Relaxed surfaces of TeHgCd3Se3 (R3m)

Miller indices refer to the conventional cell with roughly a = 8.7 Å, c = 10.7 Å. A slab's termination, or an adsorbate's site, needn't be the most stable one. Unless it was free, the lattice is the bulk crystal's, which may come from another functional.

A (10-11) slab (9 Cd, 3 Hg, 9 Se and 3 Te atoms), relaxed in r2SCAN+rVV10 with the first 14 atoms held:
24
Lattice="6.2139 0 0 -0.0064 6.2139 0 0 0 32.9425" pbc="T T F"
Te 6.163 6.169 11.728
Se 3.103 3.106 11.775
Hg 1.549 1.55 13.325
Cd 4.587 4.592 13.404
Se 6.21 3.103 14.879
Se 3.096 6.213 14.879
Cd 4.587 1.626 16.366
Cd 1.622 4.589 16.366
Te 6.156 6.163 17.942
Se 3.096 3.1 17.989
Hg 1.542 1.544 19.539
Cd 4.581 4.585 19.618
Se 6.203 3.096 21.093
Se 3.09 6.207 21.093
Cd 4.72 4.725 8.51
Se 2.913 0.166 8.593
Se 0.163 2.913 8.593
Cd 4.57 1.626 10.13
Cd 1.622 4.572 10.13
Cd 4.657 1.542 22.598
Cd 1.537 4.659 22.598
Se 3.326 3.329 24.105
Hg 1.598 1.6 24.393
Te 5.955 5.961 24.402

A (11-20) slab (9 Cd, 3 Hg, 9 Se and 3 Te atoms), relaxed in r2SCAN+rVV10:
24
Lattice="6.2139 0 0 -0.0127 8.7833 0 0 0 27.5731" pbc="T T F"
Se 2.964 2.369 7.086
Cd 4.69 0.986 8.055
Te 5.833 4.348 8.979
Cd 1.547 2.19 9.231
Se 0.181 8.629 9.461
Hg 1.495 5.797 10.135
Cd 4.679 0.172 11.411
Se 3.05 2.24 11.522
Cd 4.763 4.278 11.588
Se 3.294 6.586 11.706
Hg 1.676 2.063 13.787
Se 0.062 4.297 13.787
Cd 1.631 6.441 13.787
Te 6.138 8.677 13.787
Se 3.294 6.586 15.867
Cd 4.763 4.278 15.985
Se 3.05 2.24 16.051
Cd 4.679 0.172 16.163
Hg 1.495 5.797 17.438
Se 0.181 8.629 18.112
Cd 1.547 2.19 18.342
Te 5.833 4.348 18.594
Cd 4.69 0.986 19.518
Se 2.964 2.369 20.487

A (01-12) slab (9 Cd, 3 Hg, 9 Se and 3 Te atoms), relaxed in r2SCAN+rVV10 with the first 8 atoms held:
24
Lattice="6.2139 0 0 0 8.7923 0 0 0 25.4235" pbc="T T F"
Se 0.009 0 11.644
Te 6.175 4.396 11.582
Cd 4.6 2.096 11.653
Cd 4.6 6.697 11.653
Cd 1.634 0 13.746
Se 3.109 2.2 13.842
Hg 1.555 4.396 13.839
Se 3.109 6.592 13.842
Te 0.075 0 6.84
Se 0.093 4.396 7.138
Cd 5.041 2.258 7.849
Cd 5.041 6.535 7.849
Hg 1.347 0 9.285
Cd 1.628 4.396 9.284
Se 3.045 2.148 9.5
Se 3.045 6.645 9.5
Te 6.205 0 16.019
Se 6.132 4.396 15.97
Cd 4.553 2.261 16.1
Cd 4.553 6.532 16.1
Cd 1.893 4.396 17.633
Hg 2.18 0 17.753
Se 3.218 2.291 18.366
Se 3.218 6.501 18.366

A (10-14) slab (30 Cd, 10 Hg, 30 Se and 10 Te atoms), relaxed in r2SCAN+rVV10 with the first 32 atoms held:
80
Lattice="8.7923 0 0 0 21.5331 0 0 0 25.845" pbc="T T F"
Te 0 0.033 10.969
Se 4.396 0.01 11.043
Hg 4.396 2.7 11.04
Te 0 10.8 10.969
Se 4.396 10.776 11.043
Hg 4.396 13.466 11.04
Cd 0 2.821 11.051
Cd 0 13.588 11.051
Se 2.2 3.596 12.309
Se 6.592 3.596 12.309
Cd 2.096 6.244 12.259
Cd 6.697 6.244 12.259
Se 2.2 14.363 12.309
Se 6.592 14.363 12.309
Cd 2.096 17.011 12.259
Cd 6.697 17.011 12.259
Te 4.396 7.213 13.504
Te 4.396 17.98 13.504
Se 0 7.19 13.578
Hg 0 9.88 13.574
Cd 4.396 10.001 13.586
Se 0 17.956 13.578
Hg 0 20.647 13.574
Cd 4.396 20.768 13.586
Se 2.196 0.01 14.844
Se 6.597 0.01 14.844
Cd 2.3 2.658 14.794
Cd 6.492 2.658 14.794
Se 2.196 10.776 14.844
Se 6.597 10.776 14.844
Cd 2.3 13.424 14.794
Cd 6.492 13.424 14.794
Se 6.442 10.639 7.207
Se 1.96 10.664 7.18
Se 2.351 21.405 7.207
Se 6.832 21.431 7.18
Cd 4.628 1.129 7.534
Cd 4.165 11.896 7.534
Cd 0.257 1.285 7.732
Cd 8.536 12.051 7.732
Te 3.757 3.612 8.402
Te 5.035 14.379 8.402
Se 8.148 3.617 8.545
Se 0.644 14.383 8.545
Hg 1.018 5.421 8.932
Hg 7.774 16.188 8.932
Cd 5.067 5.859 9.13
Cd 3.725 16.625 9.13
Cd 2.285 9.849 9.649
Cd 6.507 20.615 9.649
Cd 6.454 9.733 9.687
Cd 2.338 20.499 9.687
Se 2.643 7.145 9.77
Se 7.108 7.162 9.796
Se 1.685 17.929 9.796
Se 6.149 17.912 9.77
Se 4.394 3.811 15.925
Se 4.398 14.577 15.925
Te 8.79 3.82 15.978
Te 0.002 14.586 15.978
Cd 0.044 6.805 16.2
Cd 8.748 17.571 16.2
Hg 4.434 6.879 16.285
Hg 4.358 17.645 16.285
Cd 2.213 9.712 17.392
Cd 6.614 9.711 17.396
Cd 2.179 20.478 17.396
Cd 6.579 20.479 17.392
Cd 4.384 1.964 17.559
Se 2.209 7.11 17.582
Se 6.658 7.11 17.574
Cd 4.408 12.731 17.559
Se 2.135 17.877 17.574
Se 6.583 17.877 17.582
Hg 8.782 1.809 17.655
Hg 0.011 12.576 17.655
Se 0.019 10.434 18.8
Se 8.774 21.201 18.8
Te 4.413 10.579 19.015
Te 4.379 21.346 19.015
